Relaxed surfaces of Ti3N4Be2 (R-3m)

Miller indices refer to the conventional cell with roughly a = 3.0 Å, c = 29.8 Å. A slab's termination, or an adsorbate's site, needn't be the most stable one. Unless it was free, the lattice is the bulk crystal's, which may come from another functional.

A (0001) slab (2 Be, 4 N and 3 Ti atoms), relaxed in r2SCAN:
9
Lattice="2.9493 0 0 -1.4747 2.5542 0 0 0 23.4578" pbc="T T F"
Be 0 0 7.434
N 0 1.703 7.741
Ti 1.475 0.851 9.302
N 0 0 10.502
Ti 0 1.703 11.729
N 1.475 0.851 12.956
Ti 0 0 14.156
N 0 1.703 15.717
Be 1.475 0.851 16.024

A (0001) slab with Cl added as an adsorbate (6 Be, 1 Cl, 12 N and 9 Ti atoms), relaxed in r2SCAN with the first 15 atoms held:
28
Lattice="0 5.1084 0 -4.424 2.5542 0 0 0 23.4578" pbc="T T F"
Be 0 0 6.184
Be -1.475 2.554 6.184
Be -2.949 5.108 6.184
N -2.949 1.703 6.491
N 0 1.703 6.491
N -1.475 4.257 6.491
Ti -1.475 0.851 8.052
Ti -2.949 3.406 8.052
Ti 0 3.406 8.052
N 0 0 9.252
N -1.475 2.554 9.252
N -2.949 5.108 9.252
Ti -2.949 1.703 10.479
Ti 0 1.703 10.479
Ti -1.475 4.257 10.479
N -1.475 0.851 11.689
N -2.949 3.406 11.718
N 0 3.406 11.718
Ti -0.03 0.018 12.911
Ti -1.475 2.519 12.911
Ti -2.919 5.126 12.911
N -2.986 1.724 14.32
N -1.474 4.215 14.321
N -4.387 4.278 14.321
Be -2.949 3.406 14.772
Be 0 3.405 14.772
Be -1.474 0.851 15.036
Cl -1.476 0.852 16.943

A (0001) slab with Cl added as an adsorbate (6 Be, 1 Cl, 12 N and 9 Ti atoms), relaxed in r2SCAN with the first 15 atoms held:
28
Lattice="0 5.1084 0 -4.424 2.5542 0 0 0 23.4578" pbc="T T F"
Be 0 0 6.184
Be -1.475 2.554 6.184
Be -2.949 5.108 6.184
N -2.949 1.703 6.491
N 0 1.703 6.491
N -1.475 4.257 6.491
Ti -1.475 0.851 8.052
Ti -2.949 3.406 8.052
Ti 0 3.406 8.052
N 0 0 9.252
N -1.475 2.554 9.252
N -2.949 5.108 9.252
Ti -2.949 1.703 10.479
Ti 0 1.703 10.479
Ti -1.475 4.257 10.479
N -1.48 0.855 11.72
N -2.946 3.407 11.703
N -4.423 5.957 11.703
Ti -4.414 2.548 12.885
Ti -1.468 2.589 12.924
Ti -2.977 5.085 12.924
N -2.916 1.684 14.207
N -0.02 1.718 14.379
N -1.498 4.266 14.379
Be -1.467 0.847 14.751
Be -3.066 3.31 14.95
Be -4.399 6.109 14.95
Cl -3.865 2.232 16.736

A (0001) slab with OH added as an adsorbate (6 Be, 1 H, 12 N, 1 O and 9 Ti atoms), relaxed in r2SCAN with the first 15 atoms held:
29
Lattice="0 5.1084 0 -4.424 2.5542 0 0 0 23.4578" pbc="T T F"
Be 0 0 6.184
Be -1.475 2.554 6.184
Be -2.949 5.108 6.184
N -2.949 1.703 6.491
N 0 1.703 6.491
N -1.475 4.257 6.491
Ti -1.475 0.851 8.052
Ti -2.949 3.406 8.052
Ti 0 3.406 8.052
N 0 0 9.252
N -1.475 2.554 9.252
N -2.949 5.108 9.252
Ti -2.949 1.703 10.479
Ti 0 1.703 10.479
Ti -1.475 4.257 10.479
N -2.949 3.406 11.686
N -4.423 5.96 11.718
N -1.476 5.96 11.718
Ti -4.39 2.576 12.91
Ti -1.508 2.576 12.909
Ti -2.949 5.064 12.916
N -0.04 1.731 14.328
N -1.434 4.285 14.329
N -2.949 6.758 14.3
Be -1.471 0.858 14.746
Be -0.003 3.412 14.746
Be -2.948 3.353 15.09
O -2.951 3.116 16.563
H -2.944 3.812 17.218

A (0001) slab with OH added as an adsorbate (6 Be, 1 H, 12 N, 1 O and 9 Ti atoms), relaxed in r2SCAN with the first 15 atoms held:
29
Lattice="0 5.1084 0 -4.424 2.5542 0 0 0 23.4578" pbc="T T F"
Be 0 0 6.184
Be -1.475 2.554 6.184
Be -2.949 5.108 6.184
N -2.949 1.703 6.491
N 0 1.703 6.491
N -1.475 4.257 6.491
Ti -1.475 0.851 8.052
Ti -2.949 3.406 8.052
Ti 0 3.406 8.052
N 0 0 9.252
N -1.475 2.554 9.252
N -2.949 5.108 9.252
Ti -2.949 1.703 10.479
Ti 0 1.703 10.479
Ti -1.475 4.257 10.479
N -2.954 3.409 11.695
N -1.471 5.944 11.727
N -4.415 5.964 11.705
Ti -4.374 2.568 12.934
Ti -1.461 2.572 12.855
Ti -3.007 5.049 12.949
N -0.087 1.725 14.235
N -1.45 4.281 14.226
N -2.909 6.769 14.5
Be -1.451 5.923 14.682
Be -0.055 3.342 14.958
Be -2.249 3.096 15.155
O -1.114 3.158 16.324
H -0.975 2.424 16.928

A (0001) slab (6 Be, 12 N and 9 Ti atoms), relaxed in HSE06+D4 with the first 15 atoms held:
27
Lattice="0 5.1084 0 -4.424 2.5542 0 0 0 23.4578" pbc="T T F"
Be 0 0 6.184
Be -1.475 2.554 6.184
Be -2.949 5.108 6.184
N -2.949 1.703 6.491
N 0 1.703 6.491
N -1.475 4.257 6.491
Ti -1.475 0.851 8.052
Ti -2.949 3.406 8.052
Ti 0 3.406 8.052
N 0 0 9.252
N -1.475 2.554 9.252
N -2.949 5.108 9.252
Ti -2.949 1.703 10.479
Ti 0 1.703 10.479
Ti -1.475 4.257 10.479
N -1.475 0.851 11.669
N -2.949 3.406 11.669
N 0 3.406 11.669
Ti 0 0 12.83
Ti -1.475 2.554 12.83
Ti -2.949 5.108 12.83
N -2.949 1.703 14.4
N 0 1.703 14.4
N -1.475 4.257 14.4
Be -1.475 0.851 14.74
Be -2.949 3.406 14.74
Be 0 3.406 14.74

A (0001) slab with Cl added as an adsorbate (6 Be, 1 Cl, 12 N and 9 Ti atoms), relaxed in HSE06+D4 with the first 15 atoms held:
28
Lattice="0 5.1084 0 -4.424 2.5542 0 0 0 23.4578" pbc="T T F"
Be 0 0 6.184
Be -1.475 2.554 6.184
Be -2.949 5.108 6.184
N -2.949 1.703 6.491
N 0 1.703 6.491
N -1.475 4.257 6.491
Ti -1.475 0.851 8.052
Ti -2.949 3.406 8.052
Ti 0 3.406 8.052
N 0 0 9.252
N -1.475 2.554 9.252
N -2.949 5.108 9.252
Ti -2.949 1.703 10.479
Ti 0 1.703 10.479
Ti -1.475 4.257 10.479
N -1.475 0.851 11.633
N -2.95 3.406 11.686
N 0 3.406 11.686
Ti -0.056 0.032 12.847
Ti -1.476 2.489 12.847
Ti -2.893 5.142 12.847
N -2.985 1.723 14.245
N -1.476 4.217 14.246
N -4.389 4.278 14.246
Be -2.95 3.406 14.721
Be -0.001 3.406 14.721
Be -1.477 0.853 14.953
Cl -1.484 0.857 16.854

A (0001) slab with OH added as an adsorbate (6 Be, 1 H, 12 N, 1 O and 9 Ti atoms), relaxed in HSE06+D4 with the first 15 atoms held:
29
Lattice="0 5.1084 0 -4.424 2.5542 0 0 0 23.4578" pbc="T T F"
Be 0 0 6.184
Be -1.475 2.554 6.184
Be -2.949 5.108 6.184
N -2.949 1.703 6.491
N 0 1.703 6.491
N -1.475 4.257 6.491
Ti -1.475 0.851 8.052
Ti -2.949 3.406 8.052
Ti 0 3.406 8.052
N 0 0 9.252
N -1.475 2.554 9.252
N -2.949 5.108 9.252
Ti -2.949 1.703 10.479
Ti 0 1.703 10.479
Ti -1.475 4.257 10.479
N -2.955 3.409 11.655
N -1.472 5.946 11.698
N -4.413 5.966 11.665
Ti -1.464 2.586 12.797
Ti -4.364 2.559 12.87
Ti -3.015 5.044 12.883
N -1.45 4.277 14.15
N -0.083 1.725 14.15
N -2.901 6.77 14.414
Be -1.441 5.915 14.583
Be -0.042 3.339 14.869
Be -2.234 3.095 15.098
O -1.089 3.151 16.239
H -0.943 2.407 16.825
